Relaxed surfaces of Fe2Mg2Tc2O9 (P-3c1)

Miller indices refer to the conventional cell with roughly a = 5.1 Å, c = 13.8 Å. A slab's termination, or an adsorbate's site, needn't be the most stable one. Unless it was free, the lattice is the bulk crystal's, which may come from another functional.

A (0001) slab (4 Fe, 4 Mg, 18 O and 4 Tc atoms), relaxed in r2SCAN:
30
Lattice="5.0972 0 0 -2.5486 4.4143 0 0 0 27.6515" pbc="T T F"
Fe 0 2.943 7.755
O 3.438 0.07 8.058
O 0.89 1.402 8.058
O 3.318 2.943 8.058
Tc 0 0 9.041
Mg 2.549 1.471 9.346
O 1.549 0.012 10.375
O 4.312 1.336 10.375
O 1.784 3.067 10.375
Mg 0 2.943 11.286
Tc 0 0 11.735
O 0.778 1.545 12.696
O -1.6 2.968 12.696
O 0.822 4.315 12.696
Fe 2.549 1.471 13.492
Fe 0 2.943 14.16
O 1.727 0.099 14.956
O 4.148 1.446 14.956
O 1.771 2.869 14.956
Tc 0 0 15.916
Mg 2.549 1.471 16.366
O 0.765 1.348 17.277
O -1.764 3.078 17.277
O 0.999 4.403 17.277
Mg 0 2.943 18.305
Tc 0 0 18.611
O -0.769 1.471 19.593
O 1.659 3.013 19.593
O -0.89 4.345 19.593
Fe 2.549 1.471 19.896

A (10-14) slab (16 Fe, 16 Mg, 72 O and 16 Tc atoms, net moment 3.9 μB), relaxed in r2SCAN:
120
Lattice="5.0972 0 0 0 22.4295 0 0 0 25.341" pbc="T T F"
O 1.504 2.466 7.317
O 3.622 20.764 7.342
O 1.453 9.525 7.39
O 4.08 15.439 7.541
O 0.605 12.557 7.902
O 4.034 8.168 8.049
O 0.921 19.913 8.009
O 4.375 1.289 8.094
O 0.569 4.871 8.183
Tc 0.133 2.964 8.299
Mg 0.05 10.653 8.32
Mg 5.066 21.867 8.302
Tc 5.096 14.294 8.442
Fe 4.973 6.624 8.588
Tc 2.491 8.928 8.696
Tc 2.579 20.319 8.684
Mg 2.606 1.636 8.811
Mg 2.4 12.679 8.817
O 1.792 14.679 8.801
Fe 2.8 16.367 8.796
O 3.266 18.333 8.841
Fe 0.072 18.411 8.752
O 3.271 10.883 8.923
Fe 2.415 5.202 8.996
O 1.739 7.124 9.036
O 1.831 22.199 9.038
O 3.37 3.564 9.114
O 4.071 13.548 9.814
O 1 17.193 9.843
O 1.009 9.872 9.89
O 4.07 21.133 9.905
O 0.933 2.46 9.971
O 4.055 6.099 10.137
O 3.24 8.86 10.657
O 1.768 12.57 10.744
O 3.427 16.16 10.72
O 1.852 20.076 10.666
O 3.315 1.36 10.848
O 1.676 5.04 10.941
Tc 2.527 10.733 10.944
Mg 2.578 18.208 10.947
Tc 2.559 21.965 10.993
Mg 2.498 7.059 11.147
Fe 2.558 3.316 11.175
Fe 2.631 14.384 11.168
Mg 5.047 9.292 11.496
Tc 0.055 16.696 11.537
Mg 0.031 20.487 11.47
Fe 5.081 1.778 11.552
Fe 5.027 12.999 11.582
Tc 5.048 5.567 11.739
O 4.392 18.621 11.7
O 0.816 0.036 11.789
O 4.251 11.237 11.756
O 0.784 14.885 11.766
O 4.299 3.748 11.9
O 0.702 7.469 11.904
O 1.581 10.196 12.558
O 1.59 17.569 12.564
O 3.514 21.381 12.619
O 1.584 2.627 12.722
O 3.507 6.44 12.777
O 3.517 13.812 12.783
O 4.395 16.539 13.437
O 0.798 20.261 13.441
O 4.281 1.543 13.552
O 0.705 5.387 13.641
O 4.314 9.123 13.575
O 0.847 12.771 13.585
Tc 0.049 18.441 13.602
Tc 5.043 7.313 13.804
Fe 0.07 11.01 13.759
Mg 0.05 14.716 13.845
Fe 0.016 22.23 13.789
Mg 5.066 3.521 13.871
Fe 2.466 9.624 14.173
Mg 2.599 16.949 14.194
Fe 2.539 20.692 14.166
Tc 2.538 2.044 14.348
Mg 2.519 5.8 14.394
Tc 2.571 13.276 14.397
O 3.422 18.968 14.4
O 1.782 0.219 14.493
O 1.671 7.849 14.622
O 3.329 11.439 14.597
O 3.245 3.933 14.675
O 1.857 15.149 14.684
O 1.042 17.909 15.204
O 1.028 2.876 15.436
O 4.164 21.548 15.37
O 4.097 6.816 15.498
O 1.026 10.46 15.527
O 4.088 14.136 15.451
O 1.727 20.445 16.227
O 3.266 1.81 16.303
O 3.359 16.884 16.305
Fe 2.682 18.807 16.345
O 1.826 13.125 16.418
O 1.831 5.675 16.5
Fe 2.297 7.641 16.545
O 3.305 9.329 16.54
Mg 2.697 11.33 16.524
Mg 2.491 22.373 16.53
Fe 5.025 5.597 16.589
Tc 2.607 15.08 16.645
Tc 2.519 3.689 16.657
Fe 0.124 17.384 16.753
Tc 0.002 9.714 16.899
Mg 0.031 2.142 17.039
Mg 5.048 13.356 17.021
Tc 4.964 21.045 17.042
O 0.723 0.29 17.247
O 4.528 19.137 17.158
O 4.176 4.096 17.332
O 1.064 15.84 17.292
O 4.492 11.452 17.439
O 1.018 8.57 17.8
O 1.475 3.245 17.999
O 3.644 14.483 17.951
O 3.593 21.542 18.024

A (10-12) slab (12 Fe, 12 Mg, 54 O and 12 Tc atoms), relaxed in r2SCAN:
90
Lattice="5.0972 0 0 0 16.4088 0 0 0 26.8395" pbc="T T F"
O 4.125 7.446 7.324
O 3.521 15.65 7.324
Mg 0.087 0.025 8.063
Mg 2.461 8.23 8.062
O 1.576 6.44 8.426
O 0.973 14.644 8.426
O 1.75 0.957 8.505
O 0.798 9.161 8.505
Tc 5.021 7.381 8.867
Tc 2.625 15.586 8.867
Fe 2.427 5.083 9.399
Fe 0.122 13.287 9.399
O 4.083 0.451 9.616
O 3.281 3.358 9.554
O 3.563 8.655 9.616
O 4.364 11.562 9.554
O 4.324 5.819 9.767
O 3.322 14.024 9.767
Tc 2.537 1.649 10.247
Tc 0.012 9.854 10.247
Fe 5.023 3.947 10.316
Fe 2.623 12.151 10.316
O 0.727 7.996 10.739
O 1.822 16.2 10.74
O 0.831 2.394 10.856
O 1.718 10.598 10.856
O 1.518 5.116 11.058
O 1.03 13.32 11.059
Mg 0.019 0.502 11.34
Mg 2.529 8.707 11.34
Mg 5.073 6.432 11.714
Mg 2.573 14.636 11.715
O 3.498 1.72 12.059
O 4.148 9.924 12.059
O 4.261 4.43 12.198
O 3.384 12.634 12.198
O 3.261 7.051 12.266
O 4.385 15.255 12.266
Tc 2.521 5.19 12.738
Tc 0.028 13.395 12.738
Fe 5.065 2.905 13.104
Fe 2.581 11.11 13.103
O 0.783 0.996 13.309
O 1.766 9.2 13.309
O 0.996 6.369 13.42
O 1.552 14.573 13.42
O 1.766 3.538 13.53
O 0.783 11.742 13.531
Fe 2.581 1.628 13.736
Fe 5.065 9.832 13.736
Tc 2.521 7.547 14.101
Tc 0.028 15.752 14.102
O 3.384 0.104 14.642
O 3.261 5.687 14.573
O 4.261 8.308 14.642
O 4.385 13.891 14.573
O 4.147 2.814 14.78
O 3.498 11.018 14.78
Mg 5.073 6.306 15.125
Mg 2.573 14.51 15.125
Mg 2.529 4.031 15.5
Mg 0.019 12.236 15.5
O 1.518 7.622 15.781
O 1.03 15.826 15.781
O 1.718 2.14 15.983
O 0.831 10.344 15.983
O 0.727 4.742 16.1
O 1.822 12.947 16.1
Fe 2.623 0.586 16.524
Fe 5.022 8.791 16.524
Tc 0.012 2.884 16.593
Tc 2.537 11.089 16.593
O 4.324 6.919 17.072
O 3.322 15.123 17.072
O 3.563 4.083 17.224
O 4.083 12.287 17.224
O 4.364 1.175 17.285
O 3.281 9.38 17.285
Fe 2.427 7.655 17.441
Fe 0.122 15.859 17.441
Tc 5.021 5.356 17.972
Tc 2.625 13.561 17.972
O 0.798 3.577 18.334
O 1.75 11.781 18.334
O 1.576 6.298 18.414
O 0.973 14.503 18.414
Mg 2.461 4.508 18.777
Mg 0.087 12.713 18.777
O 4.125 5.292 19.515
O 3.521 13.496 19.515

A (10-13) slab (16 Fe, 16 Mg, 72 O and 16 Tc atoms, net moment 0.2 μB), relaxed in r2SCAN:
120
Lattice="5.0972 0 0 2.5486 19.1489 0 0 0 30.9196" pbc="T T F"
O 6.04 18.147 7.286
O 3.48 16.982 8.096
Mg 2.583 18.785 8.179
Tc 5.152 17.718 8.788
O 1.694 0.356 8.895
O 4.125 6.726 8.886
Fe 2.587 15.74 9.103
O 5.871 16.009 9.294
O 1.577 5.525 9.779
Mg 2.466 7.35 9.76
O 6.63 18.694 9.838
O 3.263 2.282 10.369
Tc 5.024 6.366 10.389
O 5.903 8.189 10.373
O 3.391 14.786 10.421
Fe 2.423 4.011 10.485
Tc 2.499 0.483 10.743
O 4.306 17.694 10.762
O 4.319 4.66 10.975
Fe 5.014 2.719 11.167
Mg 5.046 15.808 11.23
O 3.568 7.479 11.367
O 0.785 1.071 11.528
O 5.937 13.717 11.468
Mg 2.518 18.228 11.533
O 4.407 10.363 11.892
O 1.505 3.723 12.115
Fe 5.071 12.227 12.139
Tc 2.489 14.491 12.11
O 6.841 16.395 12.067
Tc 5.123 8.529 12.21
O 5.826 6.607 12.344
O 3.464 0.135 12.501
O 3.258 12.694 12.552
Fe 2.713 10.7 12.798
Mg 5.07 4.882 13.007
O 1.728 9.121 12.96
O 4.046 15.512 13.008
O 4.25 2.818 13.093
Mg 2.54 7.163 13.069
O 3.306 18.294 13.531
Fe 5.071 1.112 13.597
O 3.259 5.364 13.675
O 6.099 11.75 13.663
Tc 2.512 3.435 13.768
O 4.155 8.217 13.998
O 6.884 14.62 14.035
Tc 2.539 16.522 13.976
Fe 5.086 18.821 14.145
O 1.747 1.675 14.209
Mg 2.556 12.877 14.599
O 0.992 4.477 14.669
O 3.382 10.811 14.668
Mg 5.085 15.185 14.697
O 5.915 17.162 14.717
O 1.777 7.242 15.1
O 4.138 0.706 15.238
Fe 2.572 9.128 15.311
O 4.375 13.368 15.251
Tc 5.124 11.458 15.353
Tc 2.522 5.47 15.567
Fe 5.074 7.8 15.609
O 3.271 3.56 15.668
O 3.508 16.222 15.681
O 5.869 9.686 15.82
Mg 2.561 1.743 16.222
O 4.28 18.914 16.203
Mg 5.089 4.051 16.321
O 4.264 6.117 16.251
O 6.653 12.451 16.25
O 5.899 15.253 16.71
Fe 5.109 17.256 16.775
Tc 5.107 0.406 16.944
O 0.762 2.308 16.885
O 3.491 8.711 16.922
O 4.387 11.564 17.245
Tc 5.134 13.493 17.152
O 1.547 5.178 17.257
Fe 2.575 15.816 17.322
O 6.888 17.782 17.388
O 3.396 14.109 17.826
O 3.6 1.416 17.912
Mg 5.106 9.764 17.851
Mg 2.576 12.046 17.912
O 5.918 7.807 17.959
Fe 4.933 6.228 18.122
O 4.388 4.234 18.368
O 4.181 16.793 18.419
O 1.82 10.321 18.575
Tc 2.523 8.399 18.709
Tc 5.157 2.437 18.809
Fe 2.575 4.701 18.78
O 6.141 13.205 18.804
O 0.805 0.533 18.853
O 3.239 6.565 19.027
O 6.861 15.857 19.392
Mg 2.579 17.848 19.386
O 1.708 3.211 19.451
O 4.078 9.449 19.552
Mg 2.6 1.12 19.689
Fe 2.632 14.209 19.752
O 3.327 12.267 19.945
Tc 5.147 16.445 20.176
O 5.889 18.383 20.158
Fe 5.223 12.917 20.435
O 4.254 2.141 20.498
O 1.743 8.739 20.547
Tc 2.622 10.562 20.53
O 4.383 14.646 20.551
O 6.069 11.403 21.141
O 3.565 17.382 21.082
Mg 5.18 9.578 21.16
O 1.774 0.919 21.625
Fe 5.059 1.188 21.816
O 3.521 10.202 22.034
O 5.952 16.571 22.025
Tc 5.042 18.359 22.132
Mg 2.514 17.292 22.741
O 6.714 19.095 22.824
O 4.154 17.93 23.634
